Relaxed surfaces of VMnIr5Co (P4/mmm)

Miller indices refer to the conventional cell with roughly a = 3.8 Å, c = 7.5 Å. A slab's termination, or an adsorbate's site, needn't be the most stable one. Unless it was free, the lattice is the bulk crystal's, which may come from another functional.

A (112) slab with H added as an adsorbate (4 Co, 1 H, 20 Ir, 4 Mn and 4 V atoms, net moment 7.5 μB), relaxed in RPBE with the first 16 atoms held:
33
Lattice="5.4397 0 0 0 9.2421 0 0 0 21.1982" pbc="T T F"
Mn 2.72 1.401 6.019
Co 0 1.389 6.129
Ir 1.374 3.726 6.062
Ir 4.066 3.726 6.062
Ir 2.72 6.007 6.09
Ir 1.347 8.385 6.143
Ir 4.093 8.385 6.143
V 0 6.049 6.172
Ir 0 4.44 8.227
V 2.72 4.447 8.157
Mn 0 9.066 8.204
Ir 1.366 2.105 8.258
Ir 4.073 2.105 8.258
Ir 1.355 6.771 8.276
Ir 4.084 6.771 8.276
Co 2.72 9.053 8.288
Ir 1.365 0.504 10.417
Ir 4.074 0.504 10.417
Ir 1.356 5.176 10.442
Ir 4.084 5.176 10.442
Co 0 7.471 10.401
V 0 2.83 10.541
Ir 2.72 2.836 10.468
Mn 2.72 7.459 10.503
V 2.72 1.25 12.517
Ir 0 1.273 12.601
Ir 1.348 3.545 12.633
Ir 4.091 3.545 12.633
Co 2.72 5.861 12.589
Ir 1.335 8.129 12.587
Ir 4.104 8.129 12.587
Mn 0 5.854 12.665
H 2.72 7.583 13.641

A (112) slab with H added as an adsorbate (4 Co, 1 H, 20 Ir, 4 Mn and 4 V atoms, net moment 7.5 μB), relaxed in RPBE with the first 16 atoms held:
33
Lattice="5.4397 0 0 0 9.2421 0 0 0 21.1982" pbc="T T F"
Mn 2.72 1.401 6.019
Co 0 1.389 6.129
Ir 1.374 3.726 6.062
Ir 4.066 3.726 6.062
Ir 2.72 6.007 6.09
Ir 1.347 8.385 6.143
Ir 4.093 8.385 6.143
V 0 6.049 6.172
Ir 0 4.44 8.227
V 2.72 4.447 8.157
Mn 0 9.066 8.204
Ir 1.366 2.105 8.258
Ir 4.073 2.105 8.258
Ir 1.355 6.771 8.276
Ir 4.084 6.771 8.276
Co 2.72 9.053 8.288
Ir 1.365 0.497 10.417
Ir 4.074 0.501 10.414
Ir 4.082 5.167 10.438
Co 5.436 7.468 10.411
Ir 2.719 2.835 10.466
V 5.439 2.827 10.541
Ir 1.352 5.182 10.458
Mn 2.725 7.45 10.503
V 2.719 1.214 12.518
Ir 1.367 8.141 12.548
Ir 0.004 1.258 12.598
Ir 1.348 3.538 12.635
Ir 4.086 3.527 12.632
Co 2.703 5.866 12.594
Ir 4.057 8.141 12.595
Mn 0.008 5.85 12.675
H 3.909 6.741 13.647

A (112) slab with H added as an adsorbate (4 Co, 1 H, 20 Ir, 4 Mn and 4 V atoms, net moment 7.5 μB), relaxed in RPBE with the first 16 atoms held:
33
Lattice="5.4397 0 0 0 9.2421 0 0 0 21.1982" pbc="T T F"
Mn 2.72 1.401 6.019
Co 0 1.389 6.129
Ir 1.374 3.726 6.062
Ir 4.066 3.726 6.062
Ir 2.72 6.007 6.09
Ir 1.347 8.385 6.143
Ir 4.093 8.385 6.143
V 0 6.049 6.172
Ir 0 4.44 8.227
V 2.72 4.447 8.157
Mn 0 9.066 8.204
Ir 1.366 2.105 8.258
Ir 4.073 2.105 8.258
Ir 1.355 6.771 8.276
Ir 4.084 6.771 8.276
Co 2.72 9.053 8.288
Ir 1.364 0.503 10.419
Ir 4.076 0.503 10.419
Ir 1.351 5.177 10.444
Ir 4.089 5.177 10.444
Co 0 7.473 10.415
V 0 2.819 10.544
Ir 2.72 2.843 10.463
Mn 2.72 7.451 10.488
V 2.72 1.232 12.519
Ir 0 1.283 12.599
Ir 1.349 3.555 12.632
Ir 4.091 3.555 12.632
Co 2.72 5.867 12.566
Ir 1.415 8.148 12.6
Ir 4.025 8.148 12.6
Mn 0 5.863 12.667
H 0 7.678 13.652

A (112) slab with OH added as an adsorbate (4 Co, 1 H, 20 Ir, 4 Mn, 1 O and 4 V atoms, net moment 7.8 μB), relaxed in RPBE with the first 16 atoms held:
34
Lattice="5.4397 0 0 0 9.2421 0 0 0 21.1982" pbc="T T F"
Mn 2.72 1.401 6.019
Co 0 1.389 6.129
Ir 1.374 3.726 6.062
Ir 4.066 3.726 6.062
Ir 2.72 6.007 6.09
Ir 1.347 8.385 6.143
Ir 4.093 8.385 6.143
V 0 6.049 6.172
Ir 0 4.44 8.227
V 2.72 4.447 8.157
Mn 0 9.066 8.204
Ir 1.366 2.105 8.258
Ir 4.073 2.105 8.258
Ir 1.355 6.771 8.276
Ir 4.084 6.771 8.276
Co 2.72 9.053 8.288
Ir 1.359 0.504 10.394
Ir 4.059 0.513 10.424
Ir 2.718 2.844 10.441
Ir 1.356 5.174 10.434
Ir 4.088 5.169 10.435
Co 0.001 7.477 10.405
V 0.005 2.823 10.505
Mn 2.723 7.459 10.473
Ir 1.372 8.129 12.523
Ir 4.081 8.128 12.527
Ir 0.022 1.281 12.569
Ir 1.349 3.57 12.609
Ir 4.104 3.576 12.606
Co 2.725 5.898 12.555
Mn 0.005 5.887 12.68
V 2.715 1.253 12.907
O 2.804 1.205 14.694
H 3.576 0.918 15.211

A (112) slab (4 Co, 20 Ir, 4 Mn and 4 V atoms, net moment 7.4 μB), relaxed in RPBE with the first 16 atoms held:
32
Lattice="5.4397 0 0 0 9.2421 0 0 0 21.1982" pbc="T T F"
Mn 2.72 1.401 6.019
Co 0 1.389 6.129
Ir 1.374 3.726 6.062
Ir 4.066 3.726 6.062
Ir 2.72 6.007 6.09
Ir 1.347 8.385 6.143
Ir 4.093 8.385 6.143
V 0 6.049 6.172
Ir 0 4.44 8.227
V 2.72 4.447 8.157
Mn 0 9.066 8.204
Ir 1.366 2.105 8.258
Ir 4.073 2.105 8.258
Ir 1.355 6.771 8.276
Ir 4.084 6.771 8.276
Co 2.72 9.053 8.288
Ir 1.365 0.5 10.422
Ir 4.074 0.5 10.421
Ir 1.353 5.171 10.44
Ir 4.086 5.171 10.44
Co 0 7.467 10.407
V 0.001 2.829 10.541
Ir 2.72 2.834 10.471
Mn 2.72 7.449 10.497
V 2.72 1.237 12.527
Ir 0 1.268 12.608
Ir 1.346 3.55 12.634
Ir 4.094 3.55 12.634
Co 2.72 5.888 12.566
Ir 1.376 8.134 12.553
Ir 4.064 8.134 12.553
Mn 0 5.88 12.673
